Relaxed structures from a DFT study of interstitial Mg in HfZrO4 (P-1)

They can include metastable forms and reference structures, such as a clean host or a free molecule. Learned potentials proposed many of the starting structures, and made any amorphous part.

A periodic cell (Hf12MgO48Zr12, charge -2), relaxed in r2SCAN:
73
Lattice="-6.0065 5.1987 -5.2178 -6.0416 -5.2094 -5.2139 -3.3502 0.0228 10.493" pbc="T T T"
O -11.004 -1.168 -7.959
O -8.414 -0.807 -6.93
Zr -10.244 0.185 -6.667
Hf -7.318 -2.38 -6.264
Hf -7.371 2.863 -6.307
O -9.1 1.81 -6.028
O -10.792 -1.251 -5.16
O -6.169 -3.898 -5.121
O -11.502 1.249 -5.118
O -6.38 1.39 -4.978
O -8.224 3.565 -4.427
O -7.988 -1.865 -4.339
Hf -9.961 2.391 -4.185
Hf -4.728 2.504 -4.072
Hf -9.742 -2.823 -4.041
Zr -6.86 -0.278 -3.654
Zr -11.984 -0.206 -3.61
Zr -6.744 4.974 -3.649
O -8.732 0.71 -3.548
Hf -7.595 2.448 -2.771
O -5.244 -1.376 -2.675
O -10.419 -1.371 -2.598
O -5.793 -3.812 -2.486
O -11.016 1.364 -2.458
O -5.828 1.381 -2.427
O -2.508 -0.817 -1.784
O -7.604 -0.853 -1.746
O -12.715 -0.808 -1.654
O -7.538 4.237 -1.745
Zr -14.462 0.268 -1.452
Zr -9.347 0.267 -1.496
Zr -4.241 0.283 -1.487
Hf -6.444 -2.384 -1.073
Hf -11.568 -2.35 -0.984
O -8.185 -3.432 -0.761
O -8.059 1.8 -0.751
O -2.995 1.777 -0.774
Mg -6.272 2.785 -0.482
O -4.94 -1.25 -0.103
O -9.976 -1.228 -0.032
O -10.449 1.332 0.157
O -5.24 1.257 0.248
O -12.29 -1.689 0.894
O -7.19 -1.731 0.865
O -7.199 3.514 1.066
Hf -8.913 -2.778 1.155
Hf -8.894 2.456 1.15
Zr -11.117 -0.181 1.598
Zr -6.017 -0.189 1.572
O -7.753 0.898 1.849
O -7.758 -4.288 1.863
O -2.561 0.86 1.879
O -12.78 0.982 1.886
O -4.482 -1.32 2.533
O -9.579 3.909 2.54
O -9.514 -1.316 2.569
O -10.069 -3.797 2.793
O -10.02 1.426 2.818
O -4.894 1.368 2.83
O -6.74 -0.818 3.505
Zr -3.272 0.239 3.739
Zr -8.447 0.288 3.793
Hf -5.538 -2.339 4.182
O -7.239 -3.409 4.478
O -7.298 1.804 4.501
O -3.955 -1.239 5.146
O -9.105 3.967 5.11
O -9.076 -1.194 5.18
O -4.446 1.325 5.407
O -6.286 -1.666 6.075
Hf -7.986 -2.782 6.387
Zr -5.142 -0.138 6.799
O -6.871 0.954 7.1

A periodic cell (Hf12MgO48Zr12, atomic moments summing to 1.5 μB), relaxed in r2SCAN:
73
Lattice="-6.0065 5.1987 -5.2178 -6.0416 -5.2094 -5.2139 -3.3502 0.0228 10.493" pbc="T T T"
Mg -10.465 0.196 -7.312
O -8.619 -0.821 -6.958
Hf -7.374 -2.398 -6.341
Hf -7.393 2.835 -6.303
O -9.108 1.715 -5.997
O -10.925 -1.311 -5.351
O -6.321 -3.913 -5.186
O -6.245 1.33 -5.097
O -11.509 1.402 -5.081
Zr -9.219 -0.106 -5
O -8.131 -1.816 -4.362
O -8.172 3.514 -4.446
Hf -9.94 2.529 -4.098
Zr -12.054 -0.13 -3.717
Zr -6.778 -0.167 -3.597
O -8.576 1.033 -3.362
O -10.338 -1.229 -2.839
O -5.43 3.848 -2.799
O -5.254 -1.372 -2.689
O -5.957 -3.8 -2.613
O -5.795 1.389 -2.455
O -10.946 1.43 -2.442
O -2.519 -0.853 -1.811
O -12.731 -0.802 -1.77
O -7.621 -0.819 -1.764
O -7.675 4.366 -1.791
Zr -4.24 0.235 -1.497
Zr -14.522 0.26 -1.509
Zr -9.366 0.278 -1.459
Hf -6.472 -2.416 -1.101
Hf -6.48 2.885 -1.087
O -8.251 -3.402 -0.815
O -3.064 1.749 -0.796
O -8.177 1.786 -0.773
O -10.07 -1.217 -0.101
O -4.938 -1.228 -0.085
O -5.42 1.283 0.132
O -10.505 1.338 0.153
O -7.281 -1.685 0.82
O -7.216 3.522 0.809
O -12.357 -1.714 0.88
Hf -8.983 -2.767 1.102
Hf -3.88 2.295 1.125
Hf -8.942 2.464 1.107
Zr -6.133 -0.18 1.532
Zr -0.955 -0.189 1.469
Zr -11.194 -0.132 1.555
O -12.906 0.929 1.643
O -7.827 -4.279 1.796
O -2.719 0.827 1.789
O -7.824 0.934 1.835
O -9.633 -1.312 2.544
O -4.533 -1.262 2.538
O -9.577 3.897 2.517
O -10.127 -3.804 2.739
O -10.121 1.402 2.781
O -4.984 1.452 2.758
O -6.807 -0.8 3.465
Zr -3.38 0.264 3.74
Zr -8.53 0.281 3.761
Hf -5.63 -2.326 4.166
Hf -5.609 2.873 4.185
O -7.367 -3.366 4.366
O -7.313 1.816 4.437
O -4.034 -1.226 5.131
O -9.159 3.976 5.116
O -9.17 -1.236 5.155
O -4.515 1.329 5.356
O -6.364 -1.683 6.042
Hf -8.102 -2.765 6.302
Hf -8.049 2.451 6.348
Zr -5.173 -0.178 6.758
O -6.906 0.907 7.047

A periodic cell (Hf12MgO48Zr12, charge -2), relaxed in r2SCAN:
73
Lattice="-6.0065 5.1987 -5.2178 -6.0416 -5.2094 -5.2139 -3.3502 0.0228 10.493" pbc="T T T"
Mg -10.453 0.214 -7.252
O -8.649 -0.843 -7.014
Hf -7.391 -2.36 -6.301
Hf -7.424 2.828 -6.293
O -9.151 1.695 -6.017
O -10.92 -1.32 -5.349
O -6.302 -3.941 -5.193
O -6.234 1.33 -5.104
Zr -9.145 -0.138 -4.955
O -8.177 3.493 -4.461
O -8.029 -1.95 -4.285
Hf -9.966 2.422 -4.131
Zr -11.975 -0.104 -3.746
Zr -6.794 -0.189 -3.6
O -8.533 1.09 -3.326
O -10.28 -1.213 -2.849
O -5.423 3.87 -2.803
O -5.214 -1.409 -2.662
O -5.973 -3.815 -2.615
O -5.782 1.429 -2.455
O -10.972 1.417 -2.422
O -12.723 -0.809 -1.785
O -2.52 -0.842 -1.808
O -7.672 4.373 -1.785
O -7.611 -0.777 -1.74
Zr -4.28 0.229 -1.503
Zr -9.352 0.299 -1.468
Hf -6.493 -2.4 -1.123
Hf -6.461 2.897 -1.072
O -8.298 -3.371 -0.844
O -3.07 1.747 -0.81
O -8.172 1.803 -0.754
O -10.085 -1.208 -0.107
O -4.952 -1.221 -0.082
O -5.659 -3.724 0.133
O -5.438 1.272 0.12
O -10.496 1.348 0.16
O -7.319 -1.642 0.815
O -7.212 3.534 0.813
O -12.368 -1.713 0.861
Hf -8.989 -2.763 1.102
Hf -3.842 2.321 1.091
Hf -8.923 2.471 1.113
Zr -6.11 -0.186 1.527
Zr -0.965 -0.203 1.459
Zr -11.209 -0.139 1.561
O -12.911 0.935 1.66
O -7.828 -4.255 1.795
O -2.752 0.763 1.769
O -7.814 0.947 1.848
O -9.626 -1.293 2.543
O -4.547 -1.293 2.54
O -9.581 3.903 2.513
O -10.132 -3.786 2.744
O -4.982 1.464 2.746
O -10.132 1.403 2.786
O -6.807 -0.803 3.467
Zr -8.507 -4.932 3.69
Zr -3.385 0.258 3.72
Zr -8.536 0.28 3.764
Hf -5.625 -2.323 4.17
Hf -5.609 2.88 4.17
O -7.348 -3.383 4.375
O -7.306 1.813 4.437
O -9.103 -1.253 5.147
O -4.031 -1.218 5.132
O -9.161 3.962 5.102
O -4.528 1.327 5.357
O -6.357 -1.687 6.051
Hf -8.123 -2.771 6.313
Hf -8.063 2.451 6.351
Zr -5.176 -0.173 6.762
O -6.912 0.903 7.036

A periodic cell (Hf24MgO96Zr24, charge +2), relaxed in r2SCAN:
145
Lattice="4.2063 -10.4216 -5.2528 -4.2767 -10.3946 5.2606 -6.9153 -0.0147 -10.4522" pbc="T T T"
Zr -3.647 -10.684 -14.175
O -2.547 -9.099 -13.007
O -4.346 -11.32 -12.259
O -4.302 -6.103 -12.269
Zr -0.976 -10.265 -11.99
Hf -3.175 -12.828 -11.554
Hf -3.158 -7.627 -11.568
O -4.878 -13.902 -11.256
O -4.868 -8.697 -11.27
O -6.779 -16.921 -10.578
O -6.719 -11.717 -10.562
O -1.601 -11.715 -10.584
O -6.697 -6.502 -10.563
O -6.689 -1.31 -10.562
O -2.033 -9.162 -10.378
O -3.887 -6.976 -9.663
O -3.947 -17.438 -9.597
O -3.91 -12.18 -9.648
Hf -5.868 -18.457 -9.493
Hf -5.627 -13.253 -9.364
Hf -5.619 -8.036 -9.367
Hf -0.492 -8.031 -9.404
Hf -5.613 -2.848 -9.373
Zr -2.706 -5.45 -8.959
Zr -7.893 -15.846 -8.924
Zr -2.678 -15.781 -8.949
Zr -7.828 -10.662 -8.923
Zr -2.73 -10.651 -8.941
Zr -7.822 -5.434 -8.914
O -4.439 -14.779 -8.656
O -4.456 -9.554 -8.656
O 0.685 -9.537 -8.711
O -4.436 -4.355 -8.667
Mg -3.636 -18.433 -7.977
O -6.266 -17.027 -7.97
O -1.137 -11.781 -7.971
O -1.113 -6.577 -7.988
O -6.262 -11.801 -7.947
O -6.249 -6.584 -7.935
O -6.235 -1.375 -7.947
O -1.626 -9.061 -7.755
O -6.747 -14.302 -7.716
O -1.642 -14.271 -7.743
O -6.762 -9.072 -7.705
O -6.738 -3.864 -7.717
O -3.437 -16.641 -7.069
O -8.564 -11.308 -6.999
O -3.443 -11.297 -7.02
O 1.691 -11.293 -7.05
O -8.549 -6.087 -6.97
O -3.419 -6.091 -7.03
Zr -0.054 -10.204 -6.772
Zr -5.176 -15.422 -6.742
Zr -5.169 -10.198 -6.736
Zr -5.144 -4.995 -6.75
Hf -7.404 -12.836 -6.314
Hf -2.27 -12.804 -6.312
Hf -7.4 -7.623 -6.303
Hf -2.253 -7.605 -6.327
O -3.986 -19.051 -6.102
Hf -2.06 -17.944 -6.075
O 1.114 -8.668 -6.077
O -9.126 -13.894 -6.012
O -3.966 -13.932 -6.026
O -9.163 -8.665 -6.039
O -3.99 -8.666 -6.024
O -3.955 -3.471 -6.038
O -0.691 -6.489 -5.355
O -5.842 -16.912 -5.346
O -5.835 -11.719 -5.338
O -0.707 -11.687 -5.346
O -5.85 -6.485 -5.304
O -0.609 -16.826 -5.249
O -6.304 -14.357 -5.111
O -1.181 -14.321 -5.119
O -6.317 -9.149 -5.081
O -1.189 -9.14 -5.122
O -6.265 -3.921 -5.11
O -1.153 -3.924 -5.126
O -3.01 -17.328 -4.382
O -8.163 -12.174 -4.409
O 2.106 -12.175 -4.437
O -3.037 -12.146 -4.423
O 2.133 -6.987 -4.439
O -3.006 -6.942 -4.419
O -2.994 -1.731 -4.437
Hf 0.394 -8.034 -4.152
Hf -4.739 -13.243 -4.136
Hf 0.387 -13.221 -4.146
Hf -4.712 -7.998 -4.135
Hf -4.694 -2.806 -4.14
Zr -6.955 -10.717 -3.729
Zr -1.84 -10.631 -3.712
Zr -1.796 -5.428 -3.712
Zr -1.815 -15.773 -3.644
O 1.547 -9.56 -3.453
O 1.55 -14.757 -3.44
O -3.568 -14.727 -3.408
O -8.74 -9.523 -3.442
O -3.617 -9.54 -3.408
O -3.524 -4.312 -3.424
O -0.261 -16.979 -2.696
O -0.272 -11.768 -2.731
O -5.386 -11.746 -2.723
O -0.22 -6.572 -2.738
O -5.303 -6.528 -2.665
O -0.757 -19.471 -2.505
O -0.744 -14.253 -2.488
O -5.885 -14.243 -2.489
O -0.752 -9.056 -2.499
O -6.004 -8.942 -2.475
O -0.708 -3.853 -2.505
O -2.574 -16.46 -1.768
O -7.705 -11.285 -1.796
O -2.563 -11.264 -1.769
O -2.506 -6.061 -1.775
Zr -4.318 -15.378 -1.498
Zr 0.846 -15.395 -1.521
Zr -4.267 -10.184 -1.501
Zr 0.84 -10.193 -1.523
Zr 0.867 -4.997 -1.525
Zr -4.215 -4.944 -1.511
Hf -1.455 -18.008 -1.118
Hf -6.52 -12.789 -1.065
Hf -1.387 -12.795 -1.068
Hf -1.355 -7.595 -1.081
Hf -1.338 -2.393 -1.09
O -3.109 -13.862 -0.796
O -3.107 -8.633 -0.79
O -3.062 -3.435 -0.796
O -4.952 -11.664 -0.097
O -0.396 -19.584 0.071
O -0.287 -14.345 0.119
O -0.272 -9.139 0.116
O -0.26 -3.933 0.114
O -5.368 -9.101 0.169
O -2.127 -12.155 0.824
O -2.066 -6.968 0.855
Hf -3.852 -13.22 1.102
Hf -3.758 -8.02 1.175
Zr -6.076 -10.626 1.559
O -2.689 -14.741 1.806
O -2.651 -9.566 1.81
O -4.487 -11.763 2.522
Zr -3.394 -10.224 3.713

A periodic cell (Hf24MgO96Zr24, atomic moments summing to 1.5 μB), relaxed in r2SCAN:
145
Lattice="4.2063 -10.4216 -5.2528 -4.2767 -10.3946 5.2606 -6.9153 -0.0147 -10.4522" pbc="T T T"
Zr -3.599 -10.673 -14.165
O -2.497 -9.096 -12.958
O -4.33 -11.329 -12.25
O -4.287 -6.09 -12.257
Zr -0.911 -10.234 -11.98
Hf -3.129 -7.614 -11.551
Hf -3.168 -12.846 -11.535
O -4.852 -8.676 -11.266
O -4.866 -13.979 -11.214
O -6.702 -11.696 -10.551
O -1.596 -11.717 -10.577
O -6.672 -1.293 -10.556
O -6.615 -16.835 -10.544
O -6.697 -6.493 -10.547
Mg -4.701 -15.813 -10.361
O -2.046 -9.155 -10.354
O -3.913 -17.411 -9.627
O -3.913 -12.184 -9.633
O -3.88 -6.961 -9.649
Hf -5.662 -13.191 -9.361
Hf -5.602 -8.029 -9.366
Hf -0.474 -8.042 -9.387
Hf -5.587 -2.839 -9.358
Hf -5.64 -18.51 -9.33
Zr -7.856 -15.831 -8.916
Zr -7.846 -10.636 -8.917
Zr -2.707 -10.644 -8.943
Zr -7.834 -5.43 -8.9
Zr -2.682 -5.442 -8.936
Zr -2.494 -15.857 -8.802
O -4.481 -14.821 -8.709
O -4.444 -9.551 -8.664
O 0.695 -9.562 -8.687
O -4.428 -4.356 -8.654
O -1.112 -11.751 -7.972
O -1.101 -6.584 -7.961
O -6.254 -16.998 -7.941
O -6.259 -11.767 -7.936
O -6.257 -6.58 -7.932
O -6.225 -1.387 -7.94
O -6.748 -14.261 -7.727
O -1.592 -14.203 -7.744
O -6.74 -9.068 -7.716
O -1.612 -9.065 -7.735
O -6.742 -3.871 -7.707
O -3.393 -16.499 -6.985
O -8.559 -11.3 -6.999
O -3.424 -11.286 -7.023
O 1.711 -11.29 -7.039
O -3.403 -6.092 -7.016
O -8.561 -6.057 -6.94
Zr -0.018 -10.189 -6.773
Zr -5.154 -15.42 -6.736
Zr -5.147 -10.198 -6.735
Zr -5.137 -4.996 -6.722
Hf -2.259 -18.045 -6.287
Hf -7.392 -12.812 -6.288
Hf -2.258 -12.799 -6.325
Hf -7.346 -7.639 -6.298
Hf -2.233 -7.602 -6.313
O -3.979 -13.873 -6.064
O 1.179 -8.653 -6.069
O -4.001 -19.1 -6.031
O -9.115 -13.882 -6.005
O -9.083 -8.694 -5.999
O -3.947 -8.69 -6.034
O -3.937 -3.468 -6.036
O -0.695 -11.682 -5.357
O -5.834 -16.901 -5.323
O -0.699 -16.901 -5.321
O -5.818 -11.7 -5.325
O -5.75 -6.519 -5.314
O -0.648 -6.489 -5.348
O -1.172 -14.341 -5.176
O -6.298 -14.349 -5.108
O -6.285 -9.146 -5.105
O -1.127 -9.134 -5.119
O -6.239 -3.933 -5.099
O -1.133 -3.941 -5.117
O -3.033 -17.396 -4.406
O -8.136 -12.173 -4.389
O -3.002 -12.167 -4.413
O 2.115 -12.141 -4.447
O -2.965 -6.971 -4.41
O 2.191 -6.968 -4.438
O -2.959 -1.755 -4.412
Hf 0.366 -13.17 -4.209
Hf -4.726 -13.238 -4.136
Hf -4.708 -8.035 -4.127
Hf 0.434 -8.019 -4.149
Hf -4.679 -2.803 -4.137
Zr -1.847 -15.832 -3.74
Zr -6.936 -10.652 -3.68
Zr -1.814 -10.623 -3.705
Zr -1.793 -5.437 -3.707
O -3.626 -14.797 -3.463
O 1.528 -14.711 -3.492
O -8.683 -9.582 -3.398
O -3.552 -9.558 -3.431
O 1.605 -9.527 -3.438
O -3.55 -4.37 -3.448
O -0.281 -17.058 -2.727
O -5.35 -11.781 -2.71
O -0.2 -11.72 -2.737
O -0.184 -6.565 -2.734
O -0.962 -14.115 -2.633
O -5.176 -6.651 -2.627
O -0.758 -19.497 -2.482
O -5.879 -14.26 -2.474
O -5.872 -9.086 -2.478
O -0.713 -9.037 -2.5
O -0.692 -3.851 -2.499
O -2.488 -16.429 -1.75
Zr 0.548 -15.343 -1.789
O -7.662 -11.297 -1.759
O -2.523 -11.248 -1.782
O -2.464 -6.043 -1.76
Zr -4.272 -15.388 -1.504
Zr -4.268 -10.185 -1.503
Zr 0.866 -10.181 -1.527
Zr -4.235 -4.988 -1.493
Zr 0.881 -4.989 -1.518
Hf -1.373 -18.017 -1.068
Hf -6.487 -12.806 -1.059
Hf -1.379 -12.771 -1.081
Hf -1.345 -7.586 -1.073
Hf -1.325 -2.389 -1.085
O -3.111 -13.843 -0.804
O -3.066 -8.66 -0.797
O -3.051 -3.43 -0.82
O -4.923 -11.682 -0.089
O -0.292 -19.532 0.131
O -0.335 -14.311 0.084
O -5.388 -9.134 0.14
O -0.258 -9.127 0.119
O -0.248 -3.928 0.129
O -2.13 -12.128 0.825
O -2.109 -6.938 0.845
Hf -3.841 -13.218 1.108
Hf -3.824 -8.033 1.101
Zr -6.049 -10.628 1.557
O -2.672 -14.734 1.811
O -2.652 -9.532 1.82
O -4.467 -11.764 2.531
Zr -3.372 -10.187 3.739

A periodic cell (Hf24MgO96Zr24, charge -2), relaxed in r2SCAN:
145
Lattice="4.2063 -10.4216 -5.2528 -4.2767 -10.3946 5.2606 -6.9153 -0.0147 -10.4522" pbc="T T T"
Zr -3.615 -10.64 -14.187
O -2.521 -9.094 -12.972
O -4.39 -11.306 -12.26
O -4.325 -6.125 -12.288
Zr -0.924 -10.217 -11.98
Hf -3.139 -12.821 -11.536
Hf -3.181 -7.637 -11.541
O -4.862 -13.933 -11.27
O -4.891 -8.769 -11.255
O -6.712 -16.943 -10.572
O -6.666 -11.791 -10.586
O -1.487 -11.749 -10.583
O -6.712 -6.447 -10.583
O -6.657 -1.29 -10.578
O -1.995 -9.128 -10.364
Zr -4.882 -10.616 -10.214
O -3.934 -6.922 -9.708
O -3.787 -12.411 -9.531
Hf -5.642 -18.46 -9.364
Hf -5.628 -13.364 -9.375
Hf -5.716 -8.027 -9.38
Hf -0.453 -8.036 -9.396
Hf -5.596 -2.814 -9.364
Zr -7.726 -10.568 -9.002
Zr -2.712 -5.46 -8.971
Zr -7.867 -15.882 -8.941
Zr -2.713 -15.874 -8.942
Zr -2.53 -10.659 -8.852
Zr -7.846 -5.428 -8.945
O -4.5 -14.905 -8.675
O 0.689 -9.598 -8.723
O -4.426 -4.327 -8.666
O -4.284 -9.379 -8.58
O -6.051 -11.699 -8.077
O -1.107 -6.552 -7.998
O -6.293 -17.004 -7.946
O -0.97 -11.884 -7.895
O -6.278 -6.543 -7.938
O -6.225 -1.361 -7.938
O -1.647 -14.318 -7.748
O -6.758 -14.242 -7.72
O -6.724 -9.044 -7.674
O -1.535 -9.018 -7.732
O -6.73 -3.842 -7.72
O -3.423 -6.104 -7.052
O -3.43 -16.512 -7.003
O -8.485 -11.292 -7.049
O -3.352 -11.262 -6.978
O 1.759 -11.266 -7.031
O -8.57 -6.112 -7.017
Zr -0.003 -10.207 -6.762
Zr -5.149 -4.995 -6.755
Zr -5.172 -15.434 -6.737
Zr -5.111 -10.172 -6.729
Hf -2.26 -18.025 -6.315
Hf -7.396 -12.798 -6.311
Hf -2.239 -12.831 -6.325
Hf -7.373 -7.597 -6.299
Hf -2.228 -7.591 -6.34
O -3.991 -13.886 -6.067
O 1.149 -8.629 -6.132
O -3.975 -19.089 -6.039
O -9.101 -13.875 -6.007
O -9.072 -8.7 -6
O -3.932 -8.666 -6.008
O -3.921 -3.5 -6.046
O -0.714 -16.886 -5.356
O -5.82 -11.7 -5.362
O -0.674 -6.48 -5.381
O -5.851 -16.913 -5.34
O -0.686 -11.691 -5.346
O -5.794 -6.507 -5.332
O -1.155 -9.142 -5.171
O -6.306 -14.353 -5.109
O -1.162 -14.337 -5.132
O -6.257 -9.147 -5.092
O -6.249 -3.973 -5.122
O -1.109 -3.928 -5.135
O 2.132 -6.941 -4.48
O -3.011 -17.37 -4.41
O -8.138 -12.15 -4.407
O -3.017 -12.187 -4.431
O 2.136 -12.175 -4.438
O -8.106 -6.995 -4.387
O -2.975 -6.948 -4.423
O -2.944 -1.779 -4.417
Hf -4.737 -13.237 -4.151
Hf 0.398 -13.224 -4.156
Hf 0.397 -8.021 -4.194
Hf -4.7 -8.023 -4.131
Hf -4.697 -2.839 -4.141
Zr -1.823 -15.837 -3.719
Zr -6.945 -10.634 -3.691
Zr -1.834 -10.633 -3.744
Zr -1.785 -5.419 -3.72
O 1.605 -9.517 -3.63
O -3.567 -14.752 -3.456
O -3.577 -9.564 -3.454
O 1.564 -14.73 -3.441
O -8.685 -9.552 -3.397
O -3.526 -4.349 -3.444
O -0.292 -11.796 -2.788
O -0.188 -6.544 -2.764
O -0.251 -16.983 -2.743
O -5.367 -11.773 -2.737
O -5.334 -6.577 -2.715
O -0.779 -9.024 -2.617
O -0.745 -19.473 -2.504
O -5.865 -14.255 -2.491
O -0.74 -14.27 -2.513
O -5.856 -9.058 -2.482
O -0.688 -3.842 -2.509
Mg 0.721 -10.233 -2.05
O -2.541 -16.474 -1.803
O -7.658 -11.285 -1.768
O -2.547 -11.274 -1.81
O -2.509 -6.051 -1.815
Zr -4.274 -15.377 -1.524
Zr 0.833 -15.411 -1.536
Zr -4.259 -10.186 -1.513
Zr -4.229 -4.987 -1.517
Zr 0.881 -4.976 -1.535
Hf -1.38 -18.014 -1.104
Hf -6.497 -12.803 -1.067
Hf -1.343 -12.767 -1.093
Hf -1.331 -7.621 -1.138
Hf -1.317 -2.383 -1.09
O -3.119 -8.621 -0.85
O -3.078 -13.861 -0.826
O -3.048 -3.45 -0.815
O -4.922 -11.681 -0.111
O -0.28 -19.545 0.099
O -0.309 -14.409 0.089
O -5.391 -9.13 0.137
O -0.494 -8.953 0.126
O -0.238 -3.901 0.111
O -2.097 -12.124 0.775
O -2.153 -6.864 0.774
Hf -3.789 -13.199 1.077
Hf -3.798 -8.012 1.084
Zr -6.044 -10.634 1.535
O -2.653 -14.719 1.807
O -2.64 -9.485 1.813
O -4.441 -11.759 2.506
Zr -3.333 -10.181 3.692

A periodic cell (Hf24MgO96Zr24, charge -1, atomic moments summing to 0.7 μB), relaxed in r2SCAN:
145
Lattice="4.2063 -10.4216 -5.2528 -4.2767 -10.3946 5.2606 -6.9153 -0.0147 -10.4522" pbc="T T T"
Zr -3.602 -10.635 -14.183
O -2.502 -9.09 -12.967
O -4.309 -6.119 -12.276
O -4.353 -11.282 -12.209
Zr -0.912 -10.216 -11.974
Hf -3.128 -12.85 -11.558
Hf -3.147 -7.627 -11.541
O -4.864 -13.935 -11.269
O -4.839 -8.741 -11.254
O -6.709 -16.944 -10.564
O -1.536 -11.733 -10.585
O -6.692 -6.463 -10.569
O -6.656 -1.291 -10.569
O -6.687 -11.813 -10.55
O -1.989 -9.125 -10.354
Zr -4.947 -10.584 -10.236
O -3.911 -6.906 -9.692
O -3.898 -17.401 -9.635
O -3.843 -12.335 -9.589
Hf -5.632 -18.457 -9.356
Hf -5.643 -13.377 -9.36
Hf -5.672 -7.954 -9.35
Hf -0.442 -8.034 -9.386
Hf -5.583 -2.82 -9.362
Zr -7.783 -10.603 -8.962
Zr -2.687 -5.445 -8.953
Zr -7.867 -15.888 -8.929
Zr -2.7 -15.873 -8.932
Zr -2.568 -10.63 -8.85
Zr -7.845 -5.428 -8.937
O -4.47 -14.864 -8.66
O 0.7 -9.59 -8.708
O -4.412 -4.325 -8.651
O -4.32 -9.372 -8.58
O -6.084 -11.715 -8.047
O -1.097 -6.559 -7.98
O -6.275 -16.997 -7.94
O -1.005 -11.854 -7.911
O -6.261 -6.533 -7.927
O -6.228 -1.375 -7.937
O -6.751 -14.253 -7.711
O -1.63 -14.307 -7.739
O -6.719 -9.038 -7.68
O -1.543 -9.031 -7.727
O -6.723 -3.858 -7.716
O -3.423 -16.513 -7.002
O -8.492 -11.291 -7.028
O -3.377 -11.272 -6.993
O 1.758 -11.273 -7.019
O -8.558 -6.111 -7.012
O -3.412 -6.102 -7.037
Zr 0.006 -10.205 -6.752
Zr -5.16 -15.429 -6.725
Zr -5.128 -10.171 -6.709
Zr -5.129 -4.993 -6.739
Hf -2.253 -18.025 -6.308
Hf -7.385 -12.802 -6.296
Hf -2.237 -12.826 -6.322
Hf -7.371 -7.597 -6.287
Hf -2.222 -7.595 -6.326
O -3.977 -13.889 -6.05
O 1.152 -8.626 -6.127
O -3.968 -19.091 -6.028
O -9.093 -13.876 -6.002
O -9.069 -8.698 -5.995
O -3.931 -8.672 -6.004
O -3.923 -3.489 -6.032
O -0.667 -6.483 -5.363
O -5.831 -16.903 -5.324
O -0.693 -16.895 -5.347
O -5.815 -11.696 -5.345
O -0.681 -11.696 -5.346
O -5.789 -6.5 -5.324
O -1.15 -9.145 -5.164
O -6.294 -14.344 -5.1
O -1.156 -14.342 -5.125
O -6.258 -9.141 -5.083
O -6.254 -3.955 -5.11
O -1.112 -3.933 -5.123
O 2.138 -6.946 -4.47
O -3.001 -17.368 -4.406
O -8.132 -12.151 -4.4
O -3.012 -12.177 -4.431
O 2.147 -12.183 -4.412
O -2.972 -6.95 -4.415
O -2.949 -1.769 -4.41
Hf 0.401 -13.228 -4.151
Hf 0.403 -8.02 -4.188
Hf -4.725 -13.235 -4.138
Hf -4.695 -8.023 -4.122
Hf -4.689 -2.832 -4.13
Zr -1.817 -15.837 -3.711
Zr -6.94 -10.634 -3.679
Zr -1.831 -10.633 -3.739
Zr -1.78 -5.429 -3.703
O 1.611 -9.526 -3.631
O -3.558 -14.749 -3.441
O 1.563 -14.749 -3.445
O -8.676 -9.551 -3.392
O -3.569 -9.561 -3.441
O -3.517 -4.346 -3.43
O -0.286 -11.801 -2.779
O -0.242 -16.985 -2.737
O -5.36 -11.774 -2.721
O -5.325 -6.576 -2.706
O -0.179 -6.553 -2.743
O -0.777 -9.024 -2.61
O -0.737 -19.474 -2.496
O -5.858 -14.255 -2.478
O -0.732 -14.272 -2.503
O -5.848 -9.059 -2.472
O -0.685 -3.846 -2.498
Mg 0.713 -10.226 -2.07
O -2.532 -16.473 -1.793
O -7.658 -11.288 -1.76
O -2.542 -11.284 -1.805
O -2.495 -6.077 -1.794
Zr -4.267 -15.382 -1.51
Zr 0.837 -15.42 -1.528
Zr -4.254 -10.19 -1.504
Zr -4.218 -4.991 -1.506
Zr 0.891 -4.978 -1.53
Hf -1.376 -18.012 -1.097
Hf -6.49 -12.802 -1.057
Hf -1.351 -12.779 -1.094
Hf -1.306 -7.643 -1.114
Hf -1.313 -2.389 -1.077
O -3.077 -13.866 -0.81
O -3.077 -8.653 -0.82
O -3.04 -3.454 -0.805
O -4.921 -11.684 -0.098
O -0.275 -19.547 0.109
O -0.3 -14.409 0.103
O -5.377 -9.13 0.143
O -0.343 -9.038 0.119
O -0.229 -3.911 0.119
O -2.114 -12.126 0.787
O -2.106 -6.917 0.797
Hf -3.805 -13.209 1.093
Hf -3.795 -8.016 1.095
Zr -6.038 -10.632 1.546
O -2.652 -14.723 1.815
O -2.637 -9.502 1.821
O -4.441 -11.761 2.52
Zr -3.343 -10.182 3.716
